Relaxed crystal structures

Tl3InCl4 (R3m), relaxed in r2SCAN+rVV10:
{"group": "R3m", "cell": {"a": 9.551, "c": 9.023}, "sites": [["Tl", "9b", 0.1645, 0.8355, 0], ["In", "3a", 0, 0, 0.7364], ["Cl", "3a", 0, 0, 0.1822], ["Cl", "9b", 0.133, 0.867, 0.5497]]}

Tl4ICl3 (R3m), relaxed in r2SCAN+rVV10:
{"group": "R3m", "cell": {"a": 8.79, "c": 11.992}, "sites": [["Tl", "3a", 0, 0, 0], ["Tl", "9b", 0.1422, 0.8578, 0.3617], ["I", "3a", 0, 0, 0.5876], ["Cl", "9b", 0.1702, 0.8298, 0.8405]]}

TlInCl2 (P21), relaxed in r2SCAN+rVV10:
{"group": "P2_1", "cell": {"a": 6.421, "b": 6.213, "c": 6.082, "beta": 100.3}, "sites": [["In", "2a", 0.2213, 0.215, 0.9701], ["Tl", "2a", 0.2223, 0.7668, 0.4645], ["Cl", "2a", 0.7099, 0.778, 0.5611], ["Cl", "2a", 0.6539, 0.1545, 0.0242]]}
